Relaxed crystal structures

PbP7 (P21/c), relaxed in r2SCAN:
{"group": "P2_1/c", "cell": {"a": 9.773, "b": 6.876, "c": 12.764, "beta": 122.77}, "sites": [["Pb", "4e", 0.1984, 0.0177, 0.4369], ["P", "4e", 0.0393, 0.0986, 0.8212], ["P", "4e", 0.0507, 0.0856, 0.0868], ["P", "4e", 0.2644, 0.5704, 0.4032], ["P", "4e", 0.2958, 0.5491, 0.6881], ["P", "4e", 0.3615, 0.069, 0.8003], ["P", "4e", 0.4005, 0.0852, 0.0876], ["P", "4e", 0.4135, 0.1219, 0.361]]}

NiSi3P4 (I-42m), relaxed in r2SCAN:
{"group": "I-42m", "cell": {"a": 5.17, "c": 10.368}, "sites": [["Ni", "2a", 0, 0, 0], ["Si", "2b", 0, 0, 0.5], ["Si", "4d", 0, 0.5, 0.25], ["P", "8i", 0.2412, 0.2412, 0.1186]]}
